Relaxed structures from a DFT study of the 180° domain wall on (21-30) in wurtzite Ga0.565Sc0.435N

They can include metastable forms and reference structures, such as a clean host or a free molecule. Learned potentials proposed many of the starting structures, and made any amorphous part.

The alloy with the wall at one place (Ga61N108Sc47), relaxed in r2SCAN+rVV10:
216
Lattice="10.3312 0 0 0 8.8452 0 0.0151 3.1161 29.6715" pbc="T T T"
N 2.824 0.245 0.221
Ga 4.785 0.272 0.348
Ga 9.895 0.254 0.359
N 7.891 0.15 0.523
Sc 2.275 2.162 0.743
N 0.121 2.053 0.751
N 5.229 2.154 0.801
Sc 7.382 2.088 0.864
N 2.833 5.824 1.48
Ga 4.819 5.915 1.533
Sc 9.919 6.008 1.552
N 7.823 5.995 1.737
N 5.276 7.822 1.743
N 0.262 7.934 1.725
Sc 2.318 7.828 1.768
Ga 7.272 7.84 1.921
Sc 9.992 2.828 2.617
Ga 4.738 2.857 2.61
N 2.779 2.83 2.669
N 7.912 2.879 2.719
N 0.312 4.728 2.975
Ga 2.234 4.684 2.957
N 5.332 4.693 2.97
Ga 7.306 4.692 3.086
Sc 9.996 8.562 3.627
N 2.722 8.534 3.732
Sc 4.846 8.532 3.685
N 7.844 8.627 3.656
N 5.361 1.697 4.033
N 0.279 1.588 4.11
Ga 2.218 1.583 4.063
Ga 7.309 1.636 4.103
N 7.992 5.183 4.847
Ga 4.721 5.307 4.755
N 2.723 5.366 4.767
Sc 10.074 5.282 4.872
N 5.421 7.085 5.038
Sc 7.481 7.18 5.138
Ga 2.143 7.255 5.125
N 0.109 7.296 5.228
N 2.806 2.276 5.768
Ga 4.762 2.279 5.792
N 7.856 2.163 5.933
Sc 9.944 2.14 5.958
Ga 2.213 4.059 6.221
N 5.356 4.107 6.187
Ga 7.318 4.043 6.265
N 0.278 4.033 6.423
N 2.834 7.792 6.845
Sc 4.895 7.787 6.903
Ga 9.87 7.839 7.036
N 5.304 0.967 7.135
N 7.848 7.876 7.102
Sc 2.281 0.903 7.262
Ga 7.281 0.92 7.327
N 0.195 0.78 7.406
N 2.844 4.553 7.979
Ga 4.779 4.663 7.984
N 7.949 4.699 8.046
Ga 9.913 4.718 8.094
Sc 2.239 6.497 8.34
N 0.155 6.556 8.357
N 5.336 6.48 8.472
Ga 7.308 6.544 8.481
N 2.775 1.628 9.134
Sc 4.885 1.571 9.07
N 7.777 1.531 9.159
Sc 9.917 1.555 9.218
N 5.443 3.515 9.365
Ga 2.16 3.462 9.453
Ga 7.355 3.467 9.465
N 0.188 3.553 9.547
Ga 4.736 7.137 10.221
N 7.901 7.196 10.243
N 2.749 7.099 10.262
Sc 9.98 7.178 10.276
N 5.319 8.969 10.509
Ga 7.285 9.038 10.566
Sc 2.283 9.1 10.61
N 0.186 9.131 10.728
N 2.748 4.099 11.2
Sc 4.823 4.123 11.227
Ga 9.902 4.043 11.343
N 7.921 4.065 11.276
N 5.429 6.039 11.641
Ga 2.157 5.888 11.683
Ga 7.347 5.949 11.655
N 0.184 5.841 11.791
N 2.881 9.735 12.441
Sc 4.939 9.699 12.437
N 7.812 9.703 12.398
Ga 9.823 9.705 12.44
N 0.055 2.724 12.742
Sc 2.189 2.787 12.719
N 5.401 2.833 12.72
Ga 7.344 2.809 12.697
N 2.821 6.498 13.413
N 7.875 6.547 13.485
Ga 9.872 6.516 13.508
Sc 4.882 6.554 13.564
N 0.097 8.41 13.812
Sc 2.217 8.415 13.86
Ga 7.321 8.414 13.884
N 5.377 8.491 14.069
Ga 9.831 3.414 14.484
N 7.84 3.465 14.488
N 2.854 3.341 14.583
Sc 4.924 3.334 14.683
N 0.101 5.225 14.857
Sc 2.23 5.234 14.946
Ga 7.36 5.303 14.94
N 5.366 5.298 15.139
N 7.932 8.947 15.61
Ga 9.902 9.076 15.555
N 2.809 9.025 15.738
Ga 4.816 9.05 15.832
N 10.267 2.127 15.923
Sc 2.13 2.093 16.024
Sc 7.579 2.076 16.076
N 5.437 2.004 16.203
N 2.147 5.791 16.94
Sc 0.028 5.9 16.852
N 7.569 5.894 16.865
Ga 5.502 5.898 16.964
N 10.078 7.922 17.107
Ga 8.037 7.792 17.159
Sc 2.769 7.705 17.302
N 4.92 7.707 17.302
N 2.095 2.831 17.938
Ga 5.523 2.737 17.995
Sc 10.313 2.78 17.995
N 7.587 2.792 18.071
Ga 2.805 4.59 18.314
N 4.83 4.598 18.302
Ga 8.022 4.673 18.38
N 9.94 4.714 18.496
N 7.517 8.534 18.891
Ga 5.519 8.474 18.968
Sc 0.115 8.399 19.096
N 2.185 8.409 19.156
N 4.853 10.284 19.267
Sc 2.737 10.376 19.382
Ga 8.059 10.339 19.479
N 10.029 10.37 19.603
N 2.26 5.185 20.138
N 7.333 5.202 20.075
Ga 5.414 5.251 20.084
Ga 0.295 5.249 20.22
N 9.863 7.015 20.527
N 5.112 7.218 20.494
Sc 7.773 7.17 20.512
Sc 2.929 7.121 20.563
N 7.431 10.825 21.244
Sc 5.351 10.917 21.183
Ga 0.322 11.043 21.319
N 2.298 11.062 21.315
N 4.807 4.075 21.507
Ga 2.833 4.048 21.624
Sc 8.02 3.973 21.603
N 10.105 4.039 21.697
Sc 0.099 7.739 22.365
N 2.172 7.681 22.387
Ga 5.507 7.843 22.385
N 7.499 7.844 22.523
N 4.811 9.624 22.701
Ga 8.062 9.734 22.728
N 10.061 9.782 22.683
Sc 2.74 9.645 22.764
Sc 5.327 4.709 23.42
N 7.408 4.696 23.446
N 2.306 4.647 23.488
Ga 0.307 4.654 23.497
N 4.773 6.659 23.724
Ga 2.825 6.553 23.798
N 9.982 6.441 23.913
Ga 8.025 6.491 23.883
N 7.485 10.449 24.465
Sc 0.225 10.371 24.6
Sc 5.354 10.376 24.575
N 2.347 10.361 24.677
Ga 8.018 3.472 24.854
N 9.977 3.488 24.918
Ga 2.841 3.394 24.956
N 4.777 3.481 25.014
Ga 0.303 7.133 25.604
N 7.376 7.054 25.622
N 2.308 7.233 25.574
Sc 5.308 7.113 25.685
N 10.025 8.941 26.012
Sc 7.956 9.014 25.954
Ga 2.87 9.077 26.066
N 4.856 9.082 26.135
N 7.379 4.085 26.583
N 2.196 3.873 26.724
Ga 0.238 3.994 26.709
Ga 5.442 4.038 26.743
Ga 8.048 5.855 26.983
N 10.044 5.853 26.962
Sc 2.693 5.867 27.135
N 4.775 5.802 27.251
N 7.378 9.692 27.795
Sc 0.226 9.707 27.889
N 2.37 9.666 27.888
Ga 5.434 9.699 27.867
Ga 2.918 11.531 28.084
N 9.938 11.683 28.131
N 4.976 11.583 28.159
Sc 7.831 11.642 28.168
N 7.524 6.391 28.814
Ga 5.464 6.463 28.908
Sc 10.317 6.559 28.898
N 2.129 6.697 28.923
Ga 2.926 8.39 29.272
N 5.03 8.368 29.312
N 9.773 8.48 29.311
Sc 7.679 8.427 29.367
